Relaxed surfaces of Ti3VO8 (C222)

Miller indices refer to the conventional cell with roughly a = 5.4 Å, b = 9.1 Å, c = 5.8 Å. A slab's termination, or an adsorbate's site, needn't be the most stable one. Unless it was free, the lattice is the bulk crystal's, which may come from another functional.

A (101) slab (32 O, 12 Ti and 4 V atoms, net moment 4 μB), relaxed in r2SCAN with the first 24 atoms held:
48
Lattice="7.8081 0 0 0 8.9714 0 0 0 20.6292" pbc="T T F"
Ti 3.646 0 9.341
O 3.646 1.998 9.341
O 7.55 2.584 9.341
V 7.55 4.486 9.341
O 5.636 4.791 9.298
O 7.55 6.387 9.341
Ti 5.579 6.729 9.323
O 3.646 6.974 9.341
O 1.734 8.666 9.3
O 1.655 4.791 9.384
Ti 1.712 6.729 9.358
O 5.557 8.666 9.382
O 3.813 0.305 11.245
O 7.719 4.18 11.247
V 5.727 0 11.288
O 7.641 0.305 11.331
O 5.727 1.901 11.288
Ti 3.756 2.243 11.271
Ti 7.697 2.243 11.306
O 1.823 2.488 11.288
O 3.734 4.18 11.329
Ti 1.823 4.486 11.288
O 1.823 6.483 11.288
O 5.727 7.07 11.288
O 7.654 0.4 7.149
O 3.741 4.061 7.062
O 1.636 2.119 7.211
O 5.585 2.368 7.221
O 7.359 4.19 7.422
Ti 5.448 4.605 7.446
O 1.616 7.122 7.412
V 1.5 8.823 7.449
O 3.441 0.326 7.453
Ti 7.345 2.2 7.531
Ti 3.399 2.315 7.526
O 5.502 6.402 7.47
Ti 5.931 6.686 13.098
Ti 2.069 6.801 13.103
Ti 0.02 0.119 13.183
O 7.775 1.916 13.159
O 3.853 2.636 13.217
V 3.968 4.338 13.18
O 2.028 4.811 13.176
O 5.917 8.675 13.207
O 3.832 6.605 13.418
O 7.691 6.854 13.409
O 5.623 4.886 13.481
O 1.727 8.547 13.568

A (101) slab with OH added as an adsorbate (1 H, 33 O, 12 Ti and 4 V atoms, net moment 3 μB), relaxed in r2SCAN with the first 24 atoms held:
50
Lattice="7.8081 0 0 0 8.9714 0 0 0 20.6292" pbc="T T F"
O 3.741 4.061 5.812
O 7.654 0.4 5.899
O 1.636 2.119 5.961
O 5.585 2.368 5.971
O 3.441 0.326 6.203
O 7.359 4.19 6.172
Ti 5.448 4.605 6.196
O 5.502 6.402 6.22
O 1.616 7.122 6.162
V 1.5 8.823 6.199
Ti 7.345 2.2 6.281
Ti 3.399 2.315 6.276
O 5.636 4.791 8.048
O 1.734 8.666 8.05
Ti 3.646 0 8.091
O 3.646 1.998 8.091
O 7.55 2.584 8.091
V 7.55 4.486 8.091
O 1.655 4.791 8.134
O 7.55 6.387 8.091
Ti 1.712 6.729 8.108
Ti 5.579 6.729 8.073
O 3.646 6.974 8.091
O 5.557 8.666 8.132
O 3.802 0.327 10.019
Ti 3.771 2.352 10.036
O 7.716 4.164 10.036
O 5.727 7.003 10.047
V 5.641 0.048 10.105
O 7.656 0.225 10.108
O 5.717 1.905 10.071
O 1.84 2.507 10.094
O 3.727 4.21 10.088
Ti 1.839 4.477 10.086
O 1.833 6.523 10.064
Ti 7.701 2.257 10.259
Ti 5.87 6.643 11.8
Ti 2.095 6.79 11.862
Ti 0.007 8.94 11.913
O 7.756 1.831 12.003
O 3.873 2.659 12.023
O 2.03 4.806 11.971
O 5.868 8.623 11.96
O 5.58 4.768 12.142
O 3.87 6.578 12.178
O 7.66 6.855 12.164
V 3.929 4.314 12.309
O 1.739 8.507 12.347
O 3.697 4.399 14.064
H 3.003 3.821 14.408

A (101) slab with OH added as an adsorbate (1 H, 33 O, 12 Ti and 4 V atoms, net moment 3 μB), relaxed in r2SCAN with the first 24 atoms held:
50
Lattice="7.8081 0 0 0 8.9714 0 0 0 20.6292" pbc="T T F"
O 3.741 4.061 5.812
O 7.654 0.4 5.899
O 1.636 2.119 5.961
O 5.585 2.368 5.971
O 3.441 0.326 6.203
O 7.359 4.19 6.172
Ti 5.448 4.605 6.196
O 5.502 6.402 6.22
O 1.616 7.122 6.162
V 1.5 8.823 6.199
Ti 7.345 2.2 6.281
Ti 3.399 2.315 6.276
O 5.636 4.791 8.048
O 1.734 8.666 8.05
Ti 3.646 0 8.091
O 3.646 1.998 8.091
O 7.55 2.584 8.091
V 7.55 4.486 8.091
O 1.655 4.791 8.134
O 7.55 6.387 8.091
Ti 1.712 6.729 8.108
Ti 5.579 6.729 8.073
O 3.646 6.974 8.091
O 5.557 8.666 8.132
O 3.857 0.307 10.039
Ti 3.858 2.444 9.998
O 3.735 4.215 9.978
O 7.703 4.19 10.034
O 7.6 0.24 10.119
O 5.708 1.97 10.088
O 1.834 2.538 10.091
Ti 1.853 4.443 10.092
O 1.831 6.555 10.056
O 5.715 6.983 10.079
V 5.608 8.945 10.139
Ti 7.654 2.295 10.242
Ti 1.986 6.821 11.839
Ti 0.007 0.038 11.923
Ti 5.913 6.621 11.852
O 7.759 1.874 12.001
O 3.817 2.743 12.046
O 2.024 4.847 11.975
O 5.894 8.622 12.016
O 7.73 6.879 12.154
O 5.613 4.867 12.294
O 3.824 6.547 12.284
O 1.767 8.577 12.285
V 3.868 4.604 12.601
H 3.615 2.048 12.681
O 3.709 4.474 14.153

A (101) slab (32 O, 12 Ti and 4 V atoms, net moment 4 μB), relaxed in r2SCAN with the first 24 atoms held:
48
Lattice="7.8081 0 0 0 8.9714 0 0 0 20.6292" pbc="T T F"
O 3.741 4.061 5.812
O 7.654 0.4 5.899
O 1.636 2.119 5.961
O 5.585 2.368 5.971
O 3.441 0.326 6.203
O 7.359 4.19 6.172
Ti 5.448 4.605 6.196
O 5.502 6.402 6.22
O 1.616 7.122 6.162
V 1.5 8.823 6.199
Ti 7.345 2.2 6.281
Ti 3.399 2.315 6.276
O 5.636 4.791 8.048
O 1.734 8.666 8.05
Ti 3.646 0 8.091
O 3.646 1.998 8.091
O 7.55 2.584 8.091
V 7.55 4.486 8.091
O 1.655 4.791 8.134
O 7.55 6.387 8.091
Ti 1.712 6.729 8.108
Ti 5.579 6.729 8.073
O 3.646 6.974 8.091
O 5.557 8.666 8.132
O 3.795 0.302 10.032
O 7.707 4.183 10.039
V 5.704 0.063 10.073
O 7.689 0.247 10.114
O 5.725 1.881 10.073
Ti 3.687 2.222 10.141
O 1.812 2.512 10.091
O 3.751 4.209 10.06
Ti 1.801 4.501 10.099
O 1.839 6.535 10.058
O 5.76 7.017 10.055
Ti 7.679 2.27 10.264
Ti 5.924 6.693 11.821
Ti 0.044 0 11.929
V 4.017 4.391 11.9
Ti 2.098 6.817 11.856
O 7.752 1.863 12.007
O 3.841 2.658 11.984
O 2.044 4.83 11.95
O 5.905 8.658 11.968
O 5.678 4.861 12.183
O 3.884 6.559 12.176
O 7.73 6.908 12.173
O 1.791 8.553 12.324

A (101) slab with H added as an adsorbate (1 H, 32 O, 12 Ti and 4 V atoms, net moment 5 μB), relaxed in r2SCAN+U with the first 12 atoms held:
49
Lattice="7.8228 0 0 0 9.0102 0 0 0 20.6451" pbc="T T F"
O 3.708 4.075 5.827
O 7.627 0.408 5.902
O 1.6 2.121 5.967
O 5.561 2.397 5.972
O 3.409 0.333 6.21
O 7.339 4.203 6.178
Ti 5.423 4.622 6.196
O 5.483 6.423 6.225
O 1.589 7.153 6.177
V 1.461 8.864 6.194
Ti 7.331 2.212 6.285
Ti 3.372 2.324 6.282
O 5.607 4.748 8.04
Ti 1.729 6.754 8.015
Ti 5.612 6.771 8.006
O 3.588 2.04 8.112
O 7.523 2.593 8.106
V 7.58 4.5 8.063
O 7.561 6.385 8.085
O 3.624 7.028 8.105
O 1.684 8.72 8.05
Ti 3.649 9.006 8.062
O 1.676 4.813 8.208
O 5.558 8.687 8.16
O 3.686 0.308 9.986
O 7.718 4.258 10.047
V 5.708 0.083 10.083
O 5.67 1.992 10.083
Ti 3.674 2.173 10.087
O 1.775 2.588 10.14
Ti 1.819 4.531 10.122
O 1.763 6.582 10.061
O 5.716 6.954 10.079
O 7.742 0.345 10.172
O 3.741 4.195 10.166
Ti 7.595 2.336 10.268
Ti 5.877 6.772 11.825
Ti 1.835 6.905 11.841
Ti 7.821 0.144 11.977
O 7.678 1.979 12.049
V 3.946 4.194 12.016
O 2.186 4.985 12.033
O 5.924 8.705 12.024
O 3.833 2.506 12.052
O 7.748 6.935 12.171
O 3.82 7.159 12.316
O 1.728 8.673 12.356
O 5.398 5.06 12.45
H 3.825 8.118 12.454

A (101) slab with H added as an adsorbate (1 H, 32 O, 12 Ti and 4 V atoms, net moment 5 μB), relaxed in r2SCAN+U with the first 12 atoms held:
49
Lattice="7.8228 0 0 0 9.0102 0 0 0 20.6451" pbc="T T F"
O 3.708 4.075 5.827
O 7.627 0.408 5.902
O 1.6 2.121 5.967
O 5.561 2.397 5.972
O 3.409 0.333 6.21
O 7.339 4.203 6.178
Ti 5.423 4.622 6.196
O 5.483 6.423 6.225
O 1.589 7.153 6.177
V 1.461 8.864 6.194
Ti 7.331 2.212 6.285
Ti 3.372 2.324 6.282
O 5.531 4.77 8.041
Ti 1.672 6.748 8.014
Ti 5.606 6.694 8.013
Ti 3.615 8.991 8.048
O 3.598 2.031 8.119
O 7.539 2.485 8.111
V 7.586 4.549 8.062
O 7.566 6.486 8.09
O 3.633 7.076 8.113
O 1.695 8.749 8.058
O 1.794 4.85 8.236
O 5.584 8.719 8.24
V 5.736 0.102 10.003
O 3.782 0.299 10.008
O 7.678 0.303 10.113
O 5.694 1.958 10.067
Ti 3.66 2.191 10.076
Ti 7.63 2.358 10.134
O 1.805 2.576 10.106
O 7.747 4.252 10.052
Ti 1.851 4.557 10.093
O 1.738 6.592 10.09
O 5.712 6.935 10.084
O 3.774 4.179 10.188
Ti 5.837 6.807 11.828
Ti 0.007 0.185 11.939
Ti 1.803 6.896 11.866
O 5.895 8.776 11.896
O 7.723 1.984 11.969
V 3.959 4.175 12.041
O 2.223 5.001 12.047
O 3.85 2.483 12.055
O 7.712 6.99 12.228
O 3.818 7.208 12.333
O 1.735 8.702 12.27
H 3.793 8.176 12.391
O 5.386 5.094 12.465

A (101) slab with H added as an adsorbate (1 H, 32 O, 12 Ti and 4 V atoms, net moment 5 μB), relaxed in r2SCAN+U with the first 12 atoms held:
49
Lattice="7.8228 0 0 0 9.0102 0 0 0 20.6451" pbc="T T F"
O 3.708 4.075 5.827
O 7.627 0.408 5.902
O 1.6 2.121 5.967
O 5.561 2.397 5.972
O 3.409 0.333 6.21
O 7.339 4.203 6.178
Ti 5.423 4.622 6.196
O 5.483 6.423 6.225
O 1.589 7.153 6.177
V 1.461 8.864 6.194
Ti 7.331 2.212 6.285
Ti 3.372 2.324 6.282
V 7.585 4.548 8.027
O 5.604 4.755 8.036
Ti 1.754 6.763 8.023
Ti 5.591 6.779 8.005
Ti 3.65 0.041 8.075
O 3.603 2.028 8.108
O 7.507 2.581 8.099
O 7.56 6.399 8.089
O 3.63 7.034 8.102
O 1.693 8.728 8.051
O 1.67 4.825 8.167
O 5.561 8.696 8.201
O 3.7 0.305 10.013
O 7.696 4.256 9.998
V 5.715 0.031 10.133
O 5.668 1.959 10.129
O 1.767 2.566 10.075
O 3.735 4.207 10.144
Ti 1.807 4.48 10.087
O 1.791 6.56 10.072
O 5.702 6.927 10.075
O 7.75 0.362 10.176
Ti 3.662 2.181 10.183
Ti 7.549 2.356 10.167
Ti 5.728 6.661 11.817
Ti 2.003 6.783 11.851
Ti 0.027 0.285 11.987
O 7.73 2.07 12.015
O 3.747 2.577 12.041
V 3.95 4.311 11.999
O 2.026 4.823 11.988
O 6.11 8.55 12.078
O 3.845 6.612 12.185
O 5.59 4.813 12.292
O 7.717 6.373 12.324
H 7.73 5.412 12.441
O 1.562 8.447 12.482

A (101) slab with H added as an adsorbate (1 H, 32 O, 12 Ti and 4 V atoms, net moment 5 μB), relaxed in r2SCAN+U with the first 12 atoms held:
49
Lattice="7.8228 0 0 0 9.0102 0 0 0 20.6451" pbc="T T F"
O 3.708 4.075 5.827
O 7.627 0.408 5.902
O 1.6 2.121 5.967
O 5.561 2.397 5.972
O 3.409 0.333 6.21
O 7.339 4.203 6.178
Ti 5.423 4.622 6.196
O 5.483 6.423 6.225
O 1.589 7.153 6.177
V 1.461 8.864 6.194
Ti 7.331 2.212 6.285
Ti 3.372 2.324 6.282
V 7.589 4.551 8.023
O 5.606 4.753 8.033
Ti 1.76 6.776 8.034
Ti 5.597 6.784 7.991
Ti 3.678 0.047 8.059
O 3.602 2.024 8.11
O 7.515 2.585 8.098
O 7.556 6.406 8.099
O 3.63 7.032 8.115
O 1.699 8.733 8.056
O 5.551 8.694 8.136
O 1.668 4.828 8.172
O 3.78 0.302 10.039
O 7.687 4.26 9.998
O 5.671 2.002 10.105
O 1.776 2.565 10.076
Ti 1.81 4.452 10.083
O 1.778 6.568 10.078
O 5.699 6.986 10.101
V 5.721 8.949 10.135
O 7.644 0.346 10.214
Ti 3.706 2.19 10.186
Ti 7.501 2.373 10.164
O 3.746 4.217 10.157
Ti 5.702 6.693 11.878
Ti 1.963 6.782 11.851
O 7.72 2.1 12.021
O 3.757 2.58 12.046
V 3.933 4.319 12.015
O 2.024 4.816 11.989
Ti 7.797 0.317 12.05
O 3.816 6.637 12.19
O 6.104 8.535 12.226
O 7.703 6.343 12.316
O 5.56 4.844 12.353
H 7.709 5.378 12.395
O 1.506 8.45 12.48

A (101) slab with H added as an adsorbate (1 H, 32 O, 12 Ti and 4 V atoms, net moment 5 μB), relaxed in r2SCAN+U with the first 12 atoms held:
49
Lattice="7.8228 0 0 0 9.0102 0 0 0 20.6451" pbc="T T F"
O 3.708 4.075 5.827
O 7.627 0.408 5.902
O 1.6 2.121 5.967
O 5.561 2.397 5.972
O 3.409 0.333 6.21
O 7.339 4.203 6.178
Ti 5.423 4.622 6.196
O 5.483 6.423 6.225
O 1.589 7.153 6.177
V 1.461 8.864 6.194
Ti 7.331 2.212 6.285
Ti 3.372 2.324 6.282
O 5.602 4.747 8.039
Ti 1.727 6.737 8.019
Ti 5.621 6.782 8.006
O 3.603 2.067 8.114
O 7.513 2.581 8.104
V 7.572 4.484 8.062
O 7.564 6.377 8.075
O 3.629 7.037 8.104
O 1.683 8.715 8.051
Ti 3.638 9.003 8.073
O 1.657 4.797 8.213
O 5.546 8.7 8.178
O 3.668 0.357 9.994
Ti 3.72 2.23 10.048
O 1.791 6.567 10.048
V 5.681 0.07 10.115
O 5.665 1.997 10.12
O 1.777 2.587 10.139
O 7.689 4.229 10.055
Ti 1.75 4.511 10.146
O 5.764 6.952 10.056
O 7.731 0.304 10.162
O 3.73 4.257 10.198
Ti 7.615 2.285 10.305
Ti 5.928 6.736 11.801
Ti 2.02 6.916 11.816
Ti 0.03 0.03 11.954
V 3.948 4.597 12.001
O 2.047 4.915 12.049
O 5.91 8.646 12.031
O 7.715 1.894 12.061
O 3.795 2.622 12.061
O 3.865 6.617 12.103
O 7.784 6.959 12.15
O 1.804 8.656 12.341
O 5.583 4.912 12.425
H 3.307 2.069 12.681
